Relaxed surfaces of Ca2Ga2S5 (Pbca)

Miller indices refer to the conventional cell with roughly a = 10.9 Å, b = 12.3 Å, c = 11.7 Å. A slab's termination, or an adsorbate's site, needn't be the most stable one. Unless it was free, the lattice is the bulk crystal's, which may come from another functional.

A (100) slab (16 Ca, 16 Ga and 40 S atoms), relaxed in r2SCAN with the first 24 atoms held:
72
Lattice="11.6149 0 0 0 12.4571 0 0 0 25.9965" pbc="T T F"
S 10.318 7.089 11.1
S 4.51 11.596 11.1
S 10.294 0.638 11.257
S 4.487 5.59 11.257
Ga 5.484 0.23 12.86
S 5.677 2.478 12.94
S 11.484 3.751 12.94
Ga 11.292 5.999 12.86
S 1.802 0.499 12.987
Ca 8.728 2.469 13.03
Ca 2.921 3.759 13.03
S 7.609 5.73 12.987
S 1.802 6.727 13.009
Ca 8.728 8.698 12.966
Ca 2.921 9.988 12.966
S 7.609 11.958 13.009
Ga 5.484 6.458 13.136
S 5.677 8.706 13.057
S 11.484 9.979 13.057
Ga 11.292 12.228 13.136
S 10.294 6.867 14.739
S 4.487 11.819 14.739
S 10.318 0.861 14.897
S 4.51 5.368 14.897
S 4.029 0.309 7.644
S 9.837 5.92 7.644
S 0.007 8.976 7.78
S 5.815 9.71 7.78
Ca 8.432 8.39 7.946
Ca 2.625 10.296 7.946
Ga 11.578 6.909 8.572
Ga 5.77 11.776 8.572
S 6.927 6.499 9.242
S 1.119 12.187 9.242
S 7.27 0.795 9.258
S 1.463 5.434 9.258
Ga 3.114 0.582 9.769
Ga 8.922 5.646 9.769
Ca 0.234 2.753 10.245
Ca 6.041 3.476 10.245
S 3.121 2.716 10.333
S 8.929 3.512 10.333
Ca 5.586 8.642 10.321
S 2.729 8.839 10.321
S 8.536 9.847 10.321
Ca 11.393 10.044 10.321
Ga 2.484 6.659 10.856
Ga 8.291 12.027 10.856
Ga 2.484 0.431 15.14
Ga 8.291 5.798 15.14
Ca 5.586 2.413 15.676
S 2.729 2.61 15.676
S 8.536 3.618 15.676
Ca 11.393 3.815 15.676
S 3.121 8.945 15.663
S 8.929 9.741 15.663
Ca 0.234 8.981 15.752
Ca 6.041 9.704 15.752
Ga 3.114 6.811 16.228
Ga 8.922 11.875 16.228
S 7.27 7.024 16.739
S 1.463 11.662 16.739
S 6.927 0.27 16.754
S 1.119 5.958 16.754
Ga 11.578 0.681 17.425
Ga 5.77 5.548 17.425
Ca 8.432 2.161 18.051
Ca 2.625 4.067 18.051
S 0.007 2.747 18.216
S 5.815 3.481 18.216
S 4.029 6.537 18.353
S 9.837 12.148 18.353

A (100) slab (16 Ca, 16 Ga and 40 S atoms), relaxed in r2SCAN with the first 30 atoms held:
72
Lattice="11.6149 0 0 0 12.4571 0 0 0 24.3287" pbc="T T F"
S 3.047 2.626 10.356
Ca 0.122 2.846 10.385
Ca 5.929 3.382 10.385
S 8.854 3.603 10.356
S 2.76 8.854 10.395
Ca 5.685 9.075 10.366
Ca 11.493 9.611 10.366
S 8.568 9.831 10.395
Ga 2.515 6.702 10.951
Ga 8.322 11.984 10.951
S 10.318 7.089 11.205
S 4.51 11.596 11.205
S 10.294 0.638 11.363
S 4.487 5.59 11.363
Ga 5.484 0.23 12.966
S 5.677 2.478 13.045
S 11.484 3.751 13.045
Ga 11.292 5.999 12.966
S 1.802 0.499 13.093
Ca 8.728 2.469 13.136
Ca 2.921 3.759 13.136
S 7.609 5.73 13.093
S 1.802 6.727 13.115
Ca 8.728 8.698 13.072
Ca 2.921 9.988 13.072
S 7.609 11.958 13.115
Ga 5.484 6.458 13.242
S 5.677 8.706 13.162
S 11.484 9.979 13.162
Ga 11.292 12.228 13.242
S 3.815 6.593 7.088
S 9.623 12.093 7.088
S 3.926 0.706 7.629
S 0.22 2.457 7.598
S 6.028 3.772 7.598
S 9.733 5.523 7.629
S 11.572 8.664 7.702
Ca 2.85 9.186 7.732
Ca 8.658 9.5 7.732
S 5.765 10.022 7.702
Ca 8.901 2.614 7.795
Ca 3.093 3.615 7.795
Ga 11.524 0.302 7.868
Ga 5.716 5.926 7.868
Ga 11.445 6.607 8.481
Ga 5.638 12.079 8.481
S 7.172 7.117 9.066
S 1.364 11.569 9.066
S 7.19 0.878 9.44
S 1.382 5.351 9.44
Ga 3.112 0.453 9.869
Ga 8.92 5.776 9.869
S 10.26 7 14.696
S 4.452 11.686 14.696
S 10.281 0.947 14.893
S 4.474 5.282 14.893
Ga 2.457 0.351 15.366
Ga 8.264 5.878 15.366
S 3.112 8.762 15.744
S 8.92 9.924 15.744
S 2.832 2.532 15.764
S 8.64 3.697 15.764
Ga 2.863 6.591 15.825
Ga 8.67 12.095 15.825
Ca 5.845 2.811 15.928
Ca 0.038 3.417 15.928
Ca 0.246 9.144 15.971
Ca 6.053 9.541 15.971
S 6.971 7.068 16.627
S 1.163 11.618 16.627
S 6.93 0.409 16.81
S 1.122 5.82 16.81

A (111) slab (32 Ca, 32 Ga and 80 S atoms), relaxed in r2SCAN with the first 54 atoms held:
144
Lattice="15.9367 0 0 7.4715 14.7792 0 0 0 28.0511" pbc="T T F"
S 19.723 13.819 11.585
Ca 3.522 1.117 11.993
Ga 13.434 6.117 12.027
Ca 7.189 8.494 12.013
Ga 12.934 12.719 11.955
Ga 4.678 4.869 12.224
Ga 17.167 5.716 12.202
S 15.153 4.615 12.314
Ga 21.373 12.481 12.328
Ca 7.389 1.929 12.418
Ca 11.112 9.311 12.429
S 7.352 13.731 12.395
Ca 15.535 1.839 12.559
Ga 9.669 5.478 12.575
Ca 19.258 9.221 12.57
Ca 11.465 2.217 12.667
Ca 15.182 9.569 12.726
Ga 16.382 13.056 12.733
S 10.921 13.081 13.001
S 2.677 4.261 13.128
S 17.537 11.23 13.526
S 17.252 7.509 13.572
S 9.47 0.218 13.692
S 9.475 7.413 13.723
S 13.233 7.623 13.668
S 14.381 12.491 13.665
S 9.11 3.642 13.838
S 5.833 4.917 14.213
S 5.468 1.146 14.328
S 1.71 0.936 14.383
S 5.473 8.341 14.359
S 8.034 10.847 14.386
S 13.627 1.05 14.479
S 20.814 12.108 14.525
S 12.266 4.298 14.923
S 11.494 10.257 15.05
Ga 6.032 10.283 15.318
Ca 7.233 13.769 15.325
Ca 3.478 6.342 15.384
Ga 5.274 3.081 15.476
Ca 15.344 6.72 15.493
Ca 19.093 14.117 15.481
Ca 7.554 6.63 15.633
Ca 11.303 14.027 15.622
S 15.727 3.944 15.737
S 15.062 9.607 15.656
Ga 16.978 10.858 15.723
Ga 13.713 2.843 15.849
Ga 10.265 3.69 15.827
Ca 7.754 0.065 16.038
Ga 1.509 2.442 16.024
Ca 11.421 7.442 16.058
Ga 9.48 10.62 16.096
S 18.629 9.519 16.466
S 13.287 9.108 7.431
S 7.907 0.558 7.707
S 5.242 5.22 7.736
S 13.089 5.234 7.746
S 4.645 1.571 7.75
S 9.131 4.998 7.751
S 13.035 12.507 7.767
S 19.715 8.638 8.045
S 18.828 14.354 8.228
Ga 13.3 14.6 8.44
Ca 7.057 3.219 8.473
Ga 12.83 7.286 8.61
S 22.258 13.91 8.603
Ga 5.406 7.171 8.667
Ca 11.385 10.558 8.737
Ca 3.445 3.587 8.912
Ca 11.192 3.705 8.95
S 7.343 8.339 8.854
Ca 14.849 10.82 8.855
Ga 8.952 6.619 9.221
Ca 7.251 11.182 9.174
Ga 9.379 0.139 9.31
Ga 0.661 0.006 9.503
Ca 14.984 4.617 9.508
S 9.668 13.191 9.451
Ga 12.986 0.133 9.684
Ga 18.487 7.797 9.669
S 10.829 7.875 9.722
Ca 18.867 11.864 9.766
S 17.578 5.729 9.878
S 1.261 1.978 10.257
S 13.434 2.191 10.425
S 14.381 7.312 10.374
S 16.363 12.899 10.434
S 9.501 2.036 10.537
S 17.326 9.562 10.471
S 5.278 3.158 10.942
S 13.286 14.66 10.868
S 9.051 10.402 11.024
S 21.226 10.649 11.032
S 13.073 10.663 11.02
S 7.947 5.759 11.129
S 4.571 7.033 11.138
S 11.594 4.868 11.514
Ga 9.206 12.541 11.647
Ga 13.208 10.798 16.405
S 3.349 3.691 16.537
S 10.372 1.526 16.913
S 6.996 2.8 16.922
S 9.342 12.675 17.031
S 17.125 12.689 17.019
S 13.363 12.936 17.027
S 9.665 5.401 17.109
S 9.129 8.678 17.184
S 5.442 6.523 17.514
S 17.446 6.368 17.627
S 6.051 10.44 17.618
S 21.026 13.776 17.58
S 16.499 1.247 17.677
S 13.682 6.581 17.794
S 13.302 2.83 18.173
S 4.114 0.684 18.33
Ca 19.484 11.474 18.285
Ga 12.393 0.762 18.382
Ga 17.893 8.426 18.368
Ca 15.896 3.942 18.543
Ga 14.282 8.553 18.548
S 12.747 10.147 18.6
Ga 5.564 8.42 18.741
Ga 5.991 1.94 18.83
Ca 15.164 12.156 18.877
Ca 3.751 4.854 19.101
Ca 11.498 4.972 19.139
S 7.6 0.22 19.197
Ca 7.565 12.519 19.196
Ca 11.029 12.78 19.314
Ga 2.113 1.273 19.441
Ga 9.537 1.388 19.384
S 16.094 9.428 19.448
Ca 7.886 5.34 19.578
Ga 9.115 8.738 19.611
S 19.523 8.985 19.823
S 18.636 14.7 20.006
S 1.854 3.325 20.305
S 9.701 3.339 20.315
S 5.812 3.561 20.301
S 10.298 6.988 20.301
S 7.036 8.001 20.344
S 9.379 10.831 20.284
S 9.128 14.23 20.62
